Relaxed crystal structures

TiFe7 (Im-3m), relaxed in r2SCAN:
{"group": "Im-3m", "cell": {"a": 5.771}, "sites": [["Ti", "2a", 0, 0, 0], ["Fe", "6b", 0, 0.5, 0.5], ["Fe", "8c", 0.25, 0.25, 0.25]]}

Ti2Fe3Si (P63/mmc), relaxed in r2SCAN:
{"group": "P6_3/mmc", "cell": {"a": 4.785, "c": 7.814}, "sites": [["Ti", "4f", "1/3", "2/3", 0.0625], ["Si", "2a", 0, 0, 0], ["Fe", "6h", 0.8298, 0.6596, 0.25]]}

Ti2Fe3Al (P63/mmc), relaxed in r2SCAN:
{"group": "P6_3/mmc", "cell": {"a": 4.842, "c": 7.991}, "sites": [["Ti", "4f", "1/3", "2/3", 0.0652], ["Al", "2a", 0, 0, 0], ["Fe", "6h", 0.8281, 0.6562, 0.25]]}

TiFe (P63/mmc), relaxed in r2SCAN:
{"group": "P6_3/mmc", "cell": {"a": 4.912, "c": 8.047}, "sites": [["Ti", "4f", "1/3", "2/3", 0.0664], ["Ti", "2a", 0, 0, 0], ["Fe", "6h", 0.8268, 0.6536, 0.25]]}

Ti2Fe3P (P63/mmc), relaxed in r2SCAN:
{"group": "P6_3/mmc", "cell": {"a": 4.768, "c": 7.724}, "sites": [["Ti", "4f", "1/3", "2/3", 0.0611], ["P", "2a", 0, 0, 0], ["Fe", "6h", 0.8306, 0.6612, 0.25]]}

Ti2Fe3Si (R-3m), relaxed in r2SCAN:
{"group": "R-3m", "cell": {"a": 4.778, "c": 11.778}, "sites": [["Ti", "6c", 0, 0, 0.376], ["Si", "3a", 0, 0, 0], ["Fe", "9d", 0.5, 0, 0.5]]}

Ti7Fe9Si2 (R-3m), relaxed in r2SCAN:
{"group": "R-3m", "cell": {"a": 4.822, "c": 35.551}, "sites": [["Ti", "3a", 0, 0, 0], ["Ti", "6c", 0, 0, 0.3189], ["Ti", "6c", 0, 0, 0.2358], ["Ti", "6c", 0, 0, 0.4588], ["Si", "6c", 0, 0, 0.1114], ["Fe", "9d", 0.5, 0, 0.5], ["Fe", "18h", 0.1707, 0.8293, 0.0567]]}

Ti7Fe9Al2 (R-3m), relaxed in r2SCAN:
{"group": "R-3m", "cell": {"a": 4.865, "c": 36.089}, "sites": [["Ti", "3a", 0, 0, 0], ["Ti", "6c", 0, 0, 0.3183], ["Ti", "6c", 0, 0, 0.2365], ["Ti", "6c", 0, 0, 0.4588], ["Al", "6c", 0, 0, 0.1106], ["Fe", "9d", 0.5, 0, 0.5], ["Fe", "18h", 0.1721, 0.8279, 0.0554]]}

Ti3Fe5Si2 (P4/mbm), relaxed in r2SCAN:
{"group": "P4/mbm", "cell": {"a": 8.806, "c": 3.325}, "sites": [["Ti", "2a", 0, 0, 0], ["Ti", "4g", 0.1727, 0.6727, 0], ["Fe", "2c", 0, 0.5, 0.5], ["Fe", "8j", 0.0684, 0.206, 0.5], ["Si", "4g", 0.6247, 0.1247, 0]]}

Ti7Fe9Al2 (P-3m1), relaxed in r2SCAN:
{"group": "P-3m1", "cell": {"a": 4.127, "c": 15.159}, "sites": [["Ti", "1a", 0, 0, 0], ["Ti", "2d", "1/3", "2/3", 0.2152], ["Ti", "2c", 0, 0, 0.3303], ["Ti", "2d", "1/3", "2/3", 0.5566], ["Al", "2d", "1/3", "2/3", 0.8891], ["Fe", "2c", 0, 0, 0.1668], ["Fe", "1b", 0, 0, 0.5], ["Fe", "2d", "1/3", "2/3", 0.3882], ["Fe", "2d", "1/3", "2/3", 0.7221], ["Fe", "2d", "1/3", "2/3", 0.0527]]}

Ti7Fe9Al2 (P-31m), relaxed in r2SCAN:
{"group": "P-31m", "cell": {"a": 7.137, "c": 5.038}, "sites": [["Ti", "1a", 0, 0, 0], ["Al", "2c", "1/3", "2/3", 0], ["Ti", "6k", 0.3378, 0, 0.3241], ["Fe", "1b", 0, 0, 0.5], ["Fe", "2d", "1/3", "2/3", 0.5], ["Fe", "6k", 0.3295, 0, 0.8287]]}
